Relaxed structures: F-43m InP(111)B on R-3m Bi2Te2S(0001)

4 cells of InP(111)B on 4 of Bi2Te2S(0001), with [01-1] along [1-210]; the film is strained by +2.3% and +2.3% in the plane and −1.4% along its normal. The learned potential PET-MAD placed the film on the substrate, for up to three pairs of terminations. DFT then relaxed up to 6 Å on each side of the interface, with the rest of the substrate held and the rest of the film rigid, and the same atoms of each slab alone.

The strained slab of F-43m InP(111)B alone (28 In and 28 P atoms), relaxed in r2SCAN+rVV10:
56
Lattice="8.5184 0 0 -4.2592 7.3771 0 0 0 34.56" pbc="T T F"
In 2.119 3.723 6.529
P 6.362 1.274 7.519
P 2.105 1.419 7.784
P 0.118 4.878 7.775
P 4.107 4.888 7.783
In -2.145 6.185 8.236
In -0.186 2.404 8.658
In 4.399 2.408 8.663
In 2.109 6.379 8.657
P -2.152 6.191 10.931
P -0.028 2.503 11.186
P 4.237 2.503 11.192
P 2.104 6.196 11.185
In -0.025 0.045 11.914
In 4.234 0.045 11.914
In -2.155 3.734 11.914
In 2.104 3.734 11.914
P -0.025 0.045 14.467
P 4.234 0.045 14.467
P -2.155 3.734 14.467
P 2.104 3.734 14.467
In 2.104 1.275 15.266
In 6.364 1.275 15.266
In -0.025 4.963 15.266
In 4.234 4.963 15.266
P 2.104 1.275 17.819
P 6.363 1.275 17.819
P -0.026 4.964 17.819
P 4.234 4.964 17.819
In -0.025 2.505 18.618
In 4.234 2.505 18.618
In -2.155 6.193 18.618
In 2.104 6.193 18.618
P -0.026 2.505 21.171
P 4.234 2.505 21.171
P -2.155 6.193 21.171
P 2.104 6.193 21.171
In -0.025 0.045 21.97
In 4.234 0.045 21.97
In -2.155 3.734 21.97
In 2.104 3.734 21.97
P -0.026 0.048 24.52
P 4.243 0.046 24.52
P -2.151 3.739 24.526
P 2.108 3.744 24.52
In 2.109 1.28 25.274
In 4.223 4.978 25.349
In 6.367 1.262 25.351
In -0.007 4.976 25.35
P 6.368 1.044 27.943
P 2.112 1.281 27.886
P 0.192 5.091 27.942
P 4.032 5.093 27.94
In -0.172 2.599 28.04
In 4.392 2.603 28.042
In -2.148 6.019 28.041

The interface (24 Bi, 28 In, 28 P, 12 S and 24 Te atoms), relaxed in r2SCAN+rVV10:
116
Lattice="8.5184 0 0 -4.2592 7.3771 0 0 0 67.2" pbc="T T F"
Te 0.006 0.003 7.043
Te 4.265 0.003 7.043
Te -2.124 3.692 7.043
Te 2.136 3.692 7.043
Bi 2.135 1.235 8.815
Bi 6.394 1.235 8.815
Bi 0.005 4.924 8.815
Bi 4.264 4.924 8.815
S 0.005 2.462 10.557
S 4.264 2.462 10.557
S -2.125 6.15 10.557
S 2.134 6.15 10.557
Bi 0 0 12.281
Bi 4.259 0 12.281
Bi -2.13 3.689 12.281
Bi 2.13 3.689 12.281
Te 2.13 1.23 14.059
Te 6.389 1.23 14.059
Te 0 4.918 14.059
Te 4.259 4.918 14.059
Te 0 2.459 17.238
Te 4.259 2.459 17.238
Te -2.13 6.148 17.238
Te 2.13 6.148 17.238
Bi 0 0 19.015
Bi 4.259 0 19.015
Bi -2.13 3.689 19.015
Bi 2.13 3.689 19.015
S 2.13 1.23 20.745
S 6.389 1.23 20.745
S 0 4.918 20.745
S 4.259 4.918 20.745
Bi 0 2.459 22.475
Bi 4.259 2.459 22.475
Bi -2.13 6.148 22.475
Bi 2.13 6.148 22.475
Te 0 0 24.252
Te 4.259 0 24.252
Te -2.13 3.689 24.252
Te 2.13 3.689 24.252
Te 2.13 1.23 27.432
Te 6.389 1.23 27.432
Te 0 4.918 27.432
Te 4.259 4.918 27.432
Bi 0 2.459 29.209
Bi 4.259 2.459 29.209
Bi -2.13 6.148 29.209
Bi 2.13 6.148 29.209
S -0.001 0.002 30.925
S -2.1 3.71 30.943
S 2.092 3.712 30.948
S -0.003 7.339 30.945
Bi 2.123 1.22 32.672
Bi 6.396 1.222 32.662
Bi 0.001 4.912 32.694
Bi 4.261 4.923 32.671
Te 4.255 2.459 34.432
Te 2.154 6.169 34.449
Te -0.008 2.422 34.453
Te -2.165 6.167 34.454
P 4.244 0.107 37.324
P 2.18 3.688 37.325
P 6.316 3.692 37.322
In 4.249 2.497 38.365
In -0.012 3.003 38.365
In -1.695 5.926 38.371
In 1.676 5.929 38.364
P -0.005 2.463 40.876
P 4.255 2.497 40.924
P -2.167 6.204 40.879
P 2.154 6.205 40.874
In 2.142 1.28 41.685
In 6.366 1.279 41.686
In 4.251 4.936 41.685
In -0.006 4.958 41.683
P 2.132 1.264 44.244
P 6.391 1.264 44.244
P 0.002 4.952 44.244
P 4.261 4.952 44.244
In 0.002 0.034 45.043
In 4.261 0.034 45.043
In -2.127 3.722 45.043
In 2.132 3.722 45.043
P 0.002 0.034 47.596
P 4.261 0.034 47.596
P -2.128 3.723 47.596
P 2.132 3.723 47.596
In 0.002 2.493 48.395
In 4.261 2.493 48.395
In -2.127 6.181 48.395
In 2.132 6.181 48.395
P 0.002 2.493 50.948
P 4.261 2.493 50.948
P -2.128 6.182 50.948
P 2.132 6.182 50.948
In 2.132 1.263 51.748
In 6.391 1.263 51.748
In 0.002 4.952 51.748
In 4.261 4.952 51.748
P 2.132 1.264 54.301
P 6.391 1.264 54.301
P 0.002 4.952 54.301
P 4.261 4.952 54.301
In 4.26 0.038 55.005
In -2.131 3.724 55.001
In 2.135 3.72 55.004
In 0.003 0.035 55.355
P 4.262 0.049 57.541
P -2.134 3.72 57.54
P 2.143 3.714 57.543
In 4.265 2.494 57.78
P 0 0.029 58.099
In 0 2.744 58.634
In -1.907 6.055 58.643
In 1.908 6.051 58.637
P -0.001 4.949 60.167

The strained slab of F-43m InP(111)B alone (28 In and 28 P atoms), relaxed in r2SCAN+rVV10:
56
Lattice="8.5184 0 0 -4.2592 7.3771 0 0 0 36" pbc="T T F"
P 4.249 0.107 6.584
P 2.184 3.697 6.582
P 6.327 3.703 6.583
In 4.255 2.502 7.622
In -0.005 3.026 7.628
In -1.681 5.928 7.632
In 1.669 5.929 7.627
P -0.001 2.463 10.131
P -2.165 6.207 10.134
P 2.16 6.206 10.13
P 4.258 2.5 10.179
In 2.147 1.282 10.941
In 6.369 1.281 10.941
In 4.256 4.937 10.942
In -0.003 4.96 10.941
P 2.137 1.264 13.5
P 6.396 1.264 13.5
P 0.007 4.953 13.5
P 4.266 4.953 13.5
In 0.007 0.034 14.299
In 4.266 0.034 14.299
In -2.123 3.723 14.299
In 2.137 3.723 14.299
P 0.007 0.035 16.852
P 4.266 0.035 16.852
P -2.123 3.723 16.852
P 2.137 3.723 16.852
In 0.007 2.493 17.651
In 4.266 2.493 17.651
In -2.122 6.182 17.651
In 2.137 6.182 17.651
P 0.007 2.494 20.204
P 4.266 2.494 20.204
P -2.123 6.182 20.204
P 2.137 6.182 20.204
In 2.137 1.264 21.003
In 6.396 1.264 21.003
In 0.007 4.952 21.003
In 4.266 4.952 21.003
P 2.137 1.264 23.556
P 6.396 1.264 23.556
P 0.007 4.953 23.556
P 4.266 4.953 23.556
In 4.265 0.038 24.261
In -2.126 3.724 24.256
In 2.14 3.721 24.259
In 0.008 0.036 24.61
P 4.267 0.049 26.796
P -2.129 3.72 26.796
P 2.148 3.715 26.798
In 4.27 2.495 27.036
P 0.006 0.029 27.354
In 0.005 2.744 27.889
In -1.902 6.056 27.899
In 1.913 6.052 27.892
P 0.004 4.949 29.423
